Relaxed surfaces of Ga4As3N (P-43m)

Miller indices refer to the conventional cell with roughly a = 5.4 Å. A slab's termination, or an adsorbate's site, needn't be the most stable one. Unless it was free, the lattice is the bulk crystal's, which may come from another functional.

A (110) slab (6 As, 8 Ga and 2 N atoms), relaxed in RPBE with the first 8 atoms held:
16
Lattice="5.4999 0 0 0 7.7781 0 0 0 19.9853" pbc="T T F"
As 2.927 1.781 5.705
As 2.927 5.997 5.705
Ga 1.937 3.889 6.39
Ga 1.47 0 6.545
N 0 0 7.876
Ga 4.275 1.733 7.876
As 0 3.889 7.876
Ga 4.275 6.045 7.876
Ga 1.13 0 9.695
As 2.749 1.893 9.898
As 2.749 5.885 9.898
Ga 1.297 3.889 10.002
Ga 4.638 2.142 11.491
N 5.468 3.889 11.482
Ga 4.638 5.636 11.491
As 0.34 0 12.096

A (110) slab with C added as an adsorbate (6 As, 1 C, 8 Ga and 2 N atoms), relaxed in RPBE with the first 8 atoms held:
17
Lattice="5.4999 0 0 0 7.7781 0 0 0 19.9853" pbc="T T F"
As 2.927 1.781 5.705
As 2.927 5.997 5.705
Ga 1.937 3.889 6.39
Ga 1.47 0 6.545
N 0 0 7.876
Ga 4.275 1.733 7.876
As 0 3.889 7.876
Ga 4.275 6.045 7.876
Ga 1.035 0.054 9.739
Ga 1.437 3.861 9.917
As 2.765 5.938 9.894
As 2.825 1.855 9.976
Ga 4.797 5.555 11.253
N 0.165 3.916 11.44
C 5.496 7.376 11.438
Ga 4.62 2.389 11.734
As 4.99 0.348 13.029

A (110) slab with C added as an adsorbate (6 As, 1 C, 8 Ga and 2 N atoms), relaxed in RPBE with the first 8 atoms held:
17
Lattice="5.4999 0 0 0 7.7781 0 0 0 19.9853" pbc="T T F"
As 2.927 1.781 5.705
As 2.927 5.997 5.705
Ga 1.937 3.889 6.39
Ga 1.47 0 6.545
N 0 0 7.876
Ga 4.275 1.733 7.876
As 0 3.889 7.876
Ga 4.275 6.045 7.876
Ga 1.643 4.06 9.741
Ga 0.999 7.663 9.704
As 2.672 1.82 9.818
As 2.922 6.08 9.993
N 0.413 3.932 11.388
Ga 4.226 1.425 11.636
C 5.05 3.343 11.938
As 0.295 7.523 12.154
Ga 3.725 5.805 12.623

A (110) slab (9 As, 12 Ga and 3 N atoms), relaxed in r2SCAN+rVV10 with the first 8 atoms held:
24
Lattice="5.3558 0 0 0 7.5742 0 0 0 23.6163" pbc="T T F"
Ga 1.192 3.787 10.757
As 2.678 1.894 10.966
As 2.678 5.681 10.966
Ga 1.192 0 11.174
N 0 0 12.859
Ga 4.164 1.685 12.859
As 0 3.787 12.859
Ga 4.164 5.889 12.859
As 2.805 2.066 6.872
As 2.805 5.508 6.872
Ga 1.906 0 7.62
Ga 1.38 3.787 7.76
Ga 4.125 2.137 8.96
Ga 4.125 5.438 8.96
As 0.002 0 9.069
N 5.331 3.787 9.118
Ga 1.094 0 14.579
As 2.685 1.816 14.812
As 2.685 5.758 14.812
Ga 1.33 3.787 14.875
N 5.32 3.787 16.269
Ga 4.539 2.069 16.357
Ga 4.539 5.506 16.357
As 0.358 0 16.958

A (100) slab (18 As, 24 Ga and 6 N atoms), relaxed in r2SCAN+rVV10:
48
Lattice="5.3558 0 0 0 10.7116 0 0 0 30.0073" pbc="T T F"
As 0.403 8.357 6.92
As 2.145 10.164 6.913
Ga 4.082 5.009 8.285
Ga 4.136 9.48 8.413
Ga 1.263 0.755 8.683
Ga 0.974 6.885 8.765
As 2.631 2.699 9.174
N 0.076 5.485 9.816
As 2.826 7.946 9.761
N 5.203 10.653 9.753
Ga 4.005 1.276 10.721
Ga 1.263 4.088 10.705
Ga 1.141 9.449 10.889
Ga 4.198 6.491 11.078
As 5.327 2.675 12.221
As 2.643 0.015 12.294
As 2.669 5.202 12.365
As 0.039 8.015 12.454
Ga 1.114 1.17 13.757
Ga 4.224 4.113 13.84
Ga 1.251 6.468 13.846
Ga 4.119 9.52 13.81
As 2.654 2.626 14.968
N 0.037 5.332 15.027
As 2.702 7.981 15.039
N 5.318 10.688 14.98
Ga 4.105 1.112 16.162
Ga 1.237 4.164 16.197
Ga 1.132 9.469 16.168
Ga 4.242 6.526 16.251
As 5.317 2.66 17.554
As 2.687 10.558 17.643
As 2.713 5.371 17.714
As 0.029 8.031 17.787
Ga 1.158 1.135 18.929
Ga 4.215 4.093 19.118
Ga 1.35 6.632 19.287
Ga 4.093 9.444 19.303
N 5.28 0.129 20.192
As 2.53 2.591 20.246
N 0.153 5.297 20.255
As 2.724 8.055 20.833
Ga 4.382 1.529 21.243
Ga 4.093 6.111 21.325
Ga 1.22 4.125 21.594
Ga 1.274 10.364 21.722
As 4.953 3.001 23.087
As 3.211 4.808 23.094

A (320) slab (21 As, 28 Ga and 7 N atoms), relaxed in r2SCAN+rVV10 with the first 23 atoms held:
56
Lattice="5.3558 0 0 0 19.3105 0 0 0 25.2476" pbc="T T F"
As 2.678 0 10.85
As 0 9.655 10.85
Ga 4.164 11.717 11.263
Ga 1.192 1.816 11.426
As 2.678 3.714 11.593
N 0 13.369 11.593
Ga 1.192 5.611 11.76
Ga 4.164 15.021 11.924
As 2.678 7.427 12.336
As 0 17.082 12.336
Ga 4.164 19.144 12.748
Ga 1.192 9.243 12.912
N 0 1.485 13.079
As 2.678 11.141 13.079
Ga 1.192 13.038 13.246
Ga 4.164 3.138 13.409
As 0 5.199 13.821
As 2.678 14.854 13.821
Ga 4.164 7.26 14.234
Ga 1.192 16.67 14.397
N 0 8.913 14.564
As 2.678 18.568 14.564
Ga 1.192 1.155 14.731
As 3.012 0.497 6.732
As 2.822 4.646 7.569
Ga 1.383 18.601 7.778
Ga 1.951 2.461 7.874
Ga 4.919 15.864 8.206
As 2.809 8.023 8.263
Ga 1.373 6.179 8.803
N 0.1 17.905 8.864
Ga 4.184 0.138 8.98
As 2.877 12.055 9.112
As 0.035 2.234 9.31
Ga 1.895 9.906 9.419
Ga 4.126 4.357 9.676
As 2.727 15.504 9.827
N 5.333 5.921 10.129
Ga 1.374 13.511 10.239
Ga 4.112 7.581 10.335
Ga 1.351 17.365 10.459
Ga 4.201 10.568 15.042
As 2.704 2.887 15.341
Ga 4.528 14.671 15.428
As 0.334 12.571 15.498
Ga 1.291 4.761 15.801
N 5.24 16.409 15.755
As 2.541 6.718 16.039
Ga 4.493 18.104 16.118
Ga 1.118 8.69 16.271
Ga 4.547 2.821 16.911
As 0.369 0.681 17.056
N 5.275 4.534 17.148
As 3.072 10.045 17.132
Ga 4.468 6.241 17.391
As 4.871 8.541 18.128

A (311) slab (21 As, 28 Ga and 7 N atoms), relaxed in r2SCAN+rVV10 with the first 22 atoms held:
56
Lattice="7.5742 0 0 3.7871 12.5604 0 0 0 25.2438" pbc="T T F"
As 3.787 4.567 11.277
N 7.574 4.567 11.277
As 5.681 10.848 11.277
As 9.468 10.848 11.277
Ga 3.787 6.977 11.459
Ga 7.574 6.6 11.637
Ga 2.102 0.634 11.814
Ga 5.472 0.634 11.814
N 3.787 1.142 12.892
As 7.574 1.142 12.892
As 5.681 7.422 12.892
As 9.468 7.422 12.892
Ga 7.574 3.551 13.074
Ga 3.787 3.174 13.252
Ga 5.472 9.769 13.429
Ga 9.676 9.769 13.429
As 1.894 3.996 14.507
As 5.681 3.996 14.507
N 3.787 10.277 14.507
As 7.574 10.277 14.507
Ga 3.787 0.126 14.689
Ga 3.787 12.309 14.866
As 3.456 11.045 7.635
As 2.642 5.186 7.836
Ga 5.718 10.239 7.787
As 5.172 5.357 7.86
Ga 5.367 7.752 8.446
N 7.235 11.187 8.412
Ga 3.612 0.428 8.779
Ga 7.425 0.52 8.818
Ga 2.312 7.247 8.904
As 7.637 7.785 9.527
As 1.767 1.743 9.58
As 5.525 1.733 9.576
N 3.807 8.09 9.799
Ga 3.738 10.068 9.947
Ga 7.609 10.147 10.005
Ga 1.694 4.21 10.09
Ga 5.878 4.293 10.051
Ga 5.38 6.347 15.022
Ga 9.399 6.374 15.015
N 7.439 6.786 15.829
As 5.726 0.49 16.138
As 1.963 0.446 16.249
Ga 7.041 8.615 16.27
Ga 3.607 9.518 16.358
As 3.537 7.028 16.583
Ga 2.139 2.871 16.708
Ga 5.527 2.901 16.759
Ga 7.505 5.453 17.09
N 3.823 3.326 17.449
Ga 7.032 11.21 17.424
As 9.495 11.236 17.731
As 5.581 9.378 17.997
As 7.609 3.477 18.209
Ga 3.8 4.511 18.927

A (211) slab (30 As, 40 Ga and 10 N atoms), relaxed in r2SCAN+rVV10 with the first 32 atoms held:
80
Lattice="9.2765 0 0 0 15.1484 0 0 0 24.8724" pbc="T T F"
As 0 1.894 11.223
As 0 5.681 11.223
As 0 9.468 11.223
As 0 13.255 11.223
Ga 2.404 2.102 11.343
Ga 2.404 5.472 11.343
Ga 2.404 9.676 11.343
Ga 2.404 13.046 11.343
Ga 5.496 0 12.075
Ga 5.496 7.574 12.075
As 3.092 0 12.316
N 3.092 3.787 12.316
Ga 5.156 3.787 12.316
As 3.092 7.574 12.316
N 3.092 11.361 12.316
Ga 5.156 11.361 12.316
As 6.184 1.894 13.409
As 6.184 5.681 13.409
As 6.184 9.468 13.409
As 6.184 13.255 13.409
Ga 8.589 1.685 13.529
Ga 8.589 5.889 13.529
Ga 8.589 9.259 13.529
Ga 8.589 13.463 13.529
Ga 2.404 3.787 14.262
Ga 2.404 11.361 14.262
N 0 0 14.502
Ga 2.064 0 14.502
As 0 3.787 14.502
N 0 7.574 14.502
Ga 2.064 7.574 14.502
As 0 11.361 14.502
As 8.856 0.321 7.542
As 8.856 7.895 7.542
Ga 8.154 5.624 7.792
Ga 8.154 13.198 7.792
Ga 1.769 0.001 8.342
Ga 1.718 3.993 8.335
N 9.151 4.106 8.29
Ga 1.769 7.575 8.342
Ga 1.718 11.567 8.335
N 9.151 11.68 8.29
As 3.002 1.956 8.876
As 3.227 5.766 8.869
Ga 5.818 5.951 8.856
As 3.002 9.53 8.876
As 3.227 13.341 8.869
Ga 5.818 13.525 8.856
Ga 5.374 1.594 9.43
Ga 5.374 9.168 9.43
Ga 8.252 0.052 10.017
As 6.025 3.78 10.039
Ga 8.252 7.626 10.017
As 6.025 11.355 10.039
Ga 8.428 3.762 10.072
N 6.184 7.563 10.097
Ga 8.428 11.337 10.072
N 6.184 15.137 10.097
As 3.062 1.869 15.604
As 3.062 9.443 15.604
As 2.996 5.622 15.711
As 2.996 13.196 15.711
Ga 5.461 5.714 15.832
Ga 5.461 13.288 15.832
Ga 5.583 2.158 15.858
Ga 5.583 9.733 15.858
N 6.114 3.943 16.3
N 6.114 11.518 16.3
Ga 8.808 0.168 16.455
Ga 8.808 7.742 16.455
Ga 7.883 4.329 16.592
Ga 7.883 11.903 16.592
As 6.396 0.196 17.039
As 6.396 7.77 17.039
Ga 1.397 4.329 17.169
Ga 1.397 11.903 17.169
As 1.503 1.866 17.464
As 1.503 9.44 17.464
As 9.024 5.797 18.09
As 9.024 13.371 18.09
